Relaxed structures: P4/mmm NbRu(101) on Fm-3m Th(111)

6 cells of NbRu(101) on 8 of Th(111), with [010] along [1-21]; the film is strained by +3.9% and +1.2% in the plane and −3.2% along its normal. The learned potential PET-MAD placed the film on the substrate, for up to three pairs of terminations. DFT then relaxed up to 6 Å on each side of the interface, with the rest of the substrate held and the rest of the film rigid, and the same atoms of each slab alone.

The interface (36 Nb, 36 Ru and 32 Th atoms), relaxed in r2SCAN+rVV10:
104
Lattice="0 6.1505 0 -14.204 0 0 0 0 35.84" pbc="T T F"
Th -10.653 0.036 6.908
Th -7.102 0.036 6.908
Th -3.551 0.036 6.908
Th 0 0.036 6.908
Th -12.428 3.111 6.908
Th -8.877 3.111 6.908
Th -5.326 3.111 6.908
Th -1.775 3.111 6.908
Th -12.429 1.033 9.659
Th -8.878 1.033 9.659
Th -5.327 1.033 9.659
Th -1.776 1.033 9.659
Th -10.653 4.108 9.659
Th -7.102 4.108 9.659
Th -3.551 4.108 9.659
Th 0 4.108 9.659
Th 0.001 2.034 12.53
Th -3.569 2.052 12.521
Th -8.882 5.102 12.526
Th -5.315 5.132 12.526
Th -10.653 2.077 12.562
Th -7.116 2.087 12.556
Th -12.435 5.155 12.556
Th -1.769 5.163 12.558
Th -1.83 3.039 15.3
Th -10.672 6.064 15.341
Th -7.106 6.117 15.301
Th -12.468 2.999 15.353
Th -5.348 3.011 15.45
Th -3.584 6.092 15.474
Th -8.914 3.024 15.63
Th -0.009 6.099 15.617
Nb -11.539 1.484 17.998
Nb -6.801 1.487 17.996
Nb -2.056 1.474 17.996
Ru -13.893 3.05 17.991
Nb -6.82 4.55 17.998
Nb -11.522 4.552 17.992
Nb -2.057 4.564 17.998
Ru -9.247 6.126 17.988
Ru -4.495 3.03 18.066
Ru -4.45 6.107 18.08
Ru -9.209 3.035 18.231
Ru -13.927 6.108 18.221
Ru -11.629 3.027 20.099
Ru -6.836 3.021 20.11
Ru -2.09 3.023 20.08
Ru -11.552 6.099 20.102
Ru -6.868 6.099 20.081
Ru -2.135 6.099 20.103
Nb -13.863 1.503 20.328
Nb -9.119 1.46 20.333
Nb -4.39 1.491 20.301
Nb -13.866 4.54 20.335
Nb -9.123 4.587 20.334
Nb -4.384 4.553 20.294
Nb -10.974 1.492 22.297
Nb -6.232 1.485 22.29
Nb -1.512 1.485 22.298
Nb -10.974 4.556 22.295
Nb -6.232 4.564 22.289
Nb -1.513 4.567 22.301
Ru -13.278 6.097 22.549
Ru -13.287 3.022 22.572
Ru -8.541 3.023 22.55
Ru -3.809 3.023 22.553
Ru -8.532 6.099 22.571
Ru -3.825 6.099 22.555
Nb -13.293 1.488 24.606
Nb -8.558 1.488 24.606
Nb -3.823 1.488 24.606
Ru -10.925 3.025 24.606
Ru -6.191 3.025 24.606
Ru -1.456 3.025 24.606
Nb -13.293 4.563 24.606
Nb -8.558 4.563 24.606
Nb -3.823 4.563 24.606
Ru -10.925 6.101 24.606
Ru -6.191 6.101 24.606
Ru -1.456 6.101 24.606
Nb -10.82 1.49 26.824
Nb -6.085 1.49 26.824
Nb -1.35 1.49 26.824
Nb -10.82 4.565 26.824
Nb -6.085 4.565 26.824
Nb -1.35 4.565 26.824
Ru -13.159 3.028 26.859
Ru -8.424 3.028 26.859
Ru -3.689 3.028 26.859
Ru -13.159 6.103 26.859
Ru -8.424 6.103 26.859
Ru -3.689 6.103 26.859
Ru -10.787 3.028 28.829
Ru -6.052 3.028 28.829
Ru -1.317 3.028 28.829
Ru -10.787 6.103 28.829
Ru -6.052 6.103 28.829
Ru -1.317 6.103 28.829
Nb -13.189 1.497 29.02
Nb -8.454 1.497 29.02
Nb -3.719 1.497 29.02
Nb -13.189 4.572 29.02
Nb -8.454 4.572 29.02
Nb -3.719 4.572 29.02

The strained slab of P4/mmm NbRu(101) alone (36 Nb and 36 Ru atoms), relaxed in r2SCAN+rVV10:
72
Lattice="0 6.1505 0 -14.204 0 0 0 0 25.6" pbc="T T F"
Nb -11.58 1.438 7.294
Nb -6.847 1.438 7.294
Nb -2.113 1.442 7.294
Nb -11.579 4.513 7.294
Nb -6.848 4.515 7.294
Nb -2.111 4.515 7.294
Ru -14.035 2.978 7.503
Ru -9.296 2.977 7.503
Ru -4.538 2.979 7.504
Ru -14.014 6.053 7.504
Ru -9.282 6.052 7.504
Ru -4.573 6.054 7.502
Ru -11.67 2.974 9.375
Ru -6.934 2.975 9.374
Ru -2.196 2.977 9.38
Ru -11.665 6.05 9.378
Ru -6.932 6.05 9.38
Ru -2.202 6.052 9.372
Nb -13.931 1.44 9.545
Nb -9.196 1.439 9.546
Nb -4.462 1.443 9.546
Nb -13.931 4.515 9.544
Nb -9.197 4.514 9.547
Nb -4.462 4.518 9.544
Nb -11.087 1.435 11.627
Nb -6.352 1.433 11.627
Nb -1.618 1.436 11.627
Nb -11.087 4.509 11.628
Nb -6.351 4.509 11.628
Nb -1.617 4.512 11.627
Ru -13.388 2.973 11.833
Ru -8.653 2.973 11.833
Ru -3.921 2.975 11.831
Ru -13.39 6.049 11.831
Ru -8.655 6.049 11.833
Ru -3.918 6.05 11.832
Nb -13.382 1.435 13.9
Nb -8.647 1.435 13.9
Nb -3.912 1.435 13.9
Ru -11.014 2.973 13.9
Ru -6.28 2.973 13.9
Ru -1.545 2.973 13.9
Nb -13.382 4.51 13.9
Nb -8.647 4.51 13.9
Nb -3.912 4.51 13.9
Ru -11.014 6.048 13.9
Ru -6.28 6.048 13.9
Ru -1.545 6.048 13.9
Nb -10.909 1.437 16.117
Nb -6.174 1.437 16.117
Nb -1.44 1.437 16.117
Nb -10.909 4.513 16.117
Nb -6.174 4.513 16.117
Nb -1.44 4.513 16.117
Ru -13.248 2.975 16.152
Ru -8.513 2.975 16.152
Ru -3.778 2.975 16.152
Ru -13.248 6.05 16.152
Ru -8.513 6.05 16.152
Ru -3.778 6.05 16.152
Ru -10.876 2.975 18.122
Ru -6.141 2.975 18.122
Ru -1.407 2.975 18.122
Ru -10.876 6.05 18.122
Ru -6.141 6.05 18.122
Ru -1.407 6.05 18.122
Nb -13.278 1.444 18.313
Nb -8.543 1.444 18.313
Nb -3.809 1.444 18.313
Nb -13.278 4.519 18.313
Nb -8.543 4.519 18.313
Nb -3.809 4.519 18.313
